Relaxed structures: Ga2PbBr6

In Ga2PbBr6, every Ga atom was replaced by Al or In. Each began in the structure of Ga2PbBr6, and the atoms and the lattice relaxed within its symmetry.

Ga2PbBr6 (R3), relaxed in vdW-DF2 (VASP):
{"group": "R3", "cell": {"a": 7.139, "c": 22.38}, "sites": [["Br", "9b", 0.001, 0.3277, 0.4264], ["Br", "9b", 0.0079, 0.6707, 0.9061], ["Ga", "3a", 0, 0, 0.278], ["Ga", "3a", 0, 0, 0.3878], ["Pb", "3a", 0, 0, 0]]}

Ga2PbBr6 (R3), relaxed in LDA (CP2K):
{"group": "R3", "cell": {"a": 6.71, "c": 21.311}, "sites": [["Br", "9b", 0.0006, 0.3319, 0.5716], ["Br", "9b", 0.0042, 0.6698, 0.7624], ["Ga", "3a", 0, 0, 0.612], ["Ga", "3a", 0, 0, 0.7226], ["Pb", "3a", 0, 0, 0.9999]]}

Al2PbBr6 (R3), relaxed in HSE06+D3 (VASP):
{"group": "R3", "cell": {"a": 6.944, "c": 23.086}, "sites": [["Al", "3a", 0, 0, 0.279], ["Al", "3a", 0, 0, 0.3869], ["Br", "9b", 0.0244, 0.3406, 0.0901], ["Br", "9b", 0.0254, 0.6861, 0.9091], ["Pb", "3a", 0, 0, 0.9998]]}

Al2PbBr6 (R3), relaxed in rVV10 (our DFT code):
{"group": "R3", "cell": {"a": 6.843, "c": 22.139}, "sites": [["Al", "3a", 0, 0, 0.6107], ["Al", "3a", 0, 0, 0.7237], ["Br", "9b", 0.0006, 0.6718, 0.7619], ["Br", "9b", 0.0067, 0.3371, 0.2388], ["Pb", "3a", 0, 0, 0]]}

Al2PbBr6 (R3), relaxed in vdW-DF2 (VASP):
{"group": "R3", "cell": {"a": 7.07, "c": 22.646}, "sites": [["Al", "3a", 0, 0, 0.6117], ["Al", "3a", 0, 0, 0.7225], ["Br", "9b", 0.0008, 0.3217, 0.5738], ["Br", "9b", 0.006, 0.6815, 0.7604], ["Pb", "3a", 0, 0, 0]]}

Al2PbBr6 (R3), relaxed in LDA (CP2K):
{"group": "R3", "cell": {"a": 6.67, "c": 21.668}, "sites": [["Al", "3a", 0, 0, 0.6105], ["Al", "3a", 0, 0, 0.7241], ["Br", "9b", 0.0017, 0.3384, 0.2381], ["Br", "9b", 0.0064, 0.6726, 0.7626], ["Pb", "3a", 0, 0, 0]]}

In2PbBr6 (R3), relaxed in rVV10 (our DFT code):
{"group": "R3", "cell": {"a": 7.077, "c": 22.132}, "sites": [["Br", "9b", 0.0239, 0.6895, 0.5692], ["Br", "9b", 0.0243, 0.3387, 0.7639], ["In", "3a", 0, 0, 0.2701], ["In", "3a", 0, 0, 0.3945], ["Pb", "3a", 0, 0, 0.9997]]}

In2PbBr6 (R3), relaxed in r2SCAN+D3(BJ) (our DFT code):
{"group": "R3", "cell": {"a": 7.07, "c": 22.488}, "sites": [["Br", "9b", 0.0049, 0.3171, 0.9045], ["Br", "9b", 0.0083, 0.6882, 0.0959], ["In", "3a", 0, 0, 0.6075], ["In", "3a", 0, 0, 0.7277], ["Pb", "3a", 0, 0, 0.0003]]}

In2PbBr6 (R3), relaxed in vdW-DF2 (VASP):
{"group": "R3", "cell": {"a": 7.357, "c": 22.736}, "sites": [["Br", "9b", 0.0211, 0.3436, 0.762], ["Br", "9b", 0.0213, 0.6803, 0.5708], ["In", "3a", 0, 0, 0.271], ["In", "3a", 0, 0, 0.3942], ["Pb", "3a", 0, 0, 0.9995]]}

In2PbBr6 (R3), relaxed in LDA (CP2K):
{"group": "R3", "cell": {"a": 6.896, "c": 21.649}, "sites": [["Br", "9b", 0.0266, 0.3455, 0.7646], ["Br", "9b", 0.0272, 0.686, 0.5685], ["In", "3a", 0, 0, 0.2702], ["In", "3a", 0, 0, 0.3938], ["Pb", "3a", 0, 0, 0]]}

Al2PbBr6 (R3), held on the lattice of Ga2PbBr6, relaxed in HSE06+D3 (VASP):
{"group": "R3", "cell": {"a": 6.997, "c": 22.763}, "sites": [["Al", "3a", 0, 0, 0.6125], ["Al", "3a", 0, 0, 0.7217], ["Br", "9b", 0.0064, 0.6445, 0.425], ["Br", "9b", 0.0082, 0.3602, 0.2425], ["Pb", "3a", 0, 0, 0.0002]]}

Al2PbBr6 (R3), held on the lattice of Ga2PbBr6, relaxed in rVV10 (our DFT code):
{"group": "R3", "cell": {"a": 6.892, "c": 21.776}, "sites": [["Al", "3a", 0, 0, 0.61], ["Al", "3a", 0, 0, 0.7244], ["Br", "9b", 0.0015, 0.6734, 0.7625], ["Br", "9b", 0.0081, 0.338, 0.2383], ["Pb", "3a", 0, 0, 0.9999]]}

Al2PbBr6 (R3), held on the lattice of Ga2PbBr6, relaxed in r2SCAN+D3(BJ) (our DFT code):
{"group": "R3", "cell": {"a": 6.872, "c": 22.102}, "sites": [["Al", "3a", 0, 0, 0.2766], ["Al", "3a", 0, 0, 0.3891], ["Br", "9b", 0.0143, 0.3408, 0.0935], ["Br", "9b", 0.0159, 0.6774, 0.9058], ["Pb", "3a", 0, 0, 0.9999]]}

Al2PbBr6 (R3), held on the lattice of Ga2PbBr6, relaxed in vdW-DF2 (VASP):
{"group": "R3", "cell": {"a": 7.14, "c": 22.379}, "sites": [["Al", "3a", 0, 0, 0.277], ["Al", "3a", 0, 0, 0.3889], ["Br", "9b", 0.0154, 0.3463, 0.0933], ["Br", "9b", 0.0188, 0.676, 0.9058], ["Pb", "3a", 0, 0, 0.0001]]}

Al2PbBr6 (R3), held on the lattice of Ga2PbBr6, relaxed in LDA (CP2K):
{"group": "R3", "cell": {"a": 6.71, "c": 21.307}, "sites": [["Al", "3a", 0, 0, 0.2752], ["Al", "3a", 0, 0, 0.3903], ["Br", "9b", 0.0058, 0.3362, 0.0959], ["Br", "9b", 0.0071, 0.6737, 0.9034], ["Pb", "3a", 0, 0, 0.0001]]}
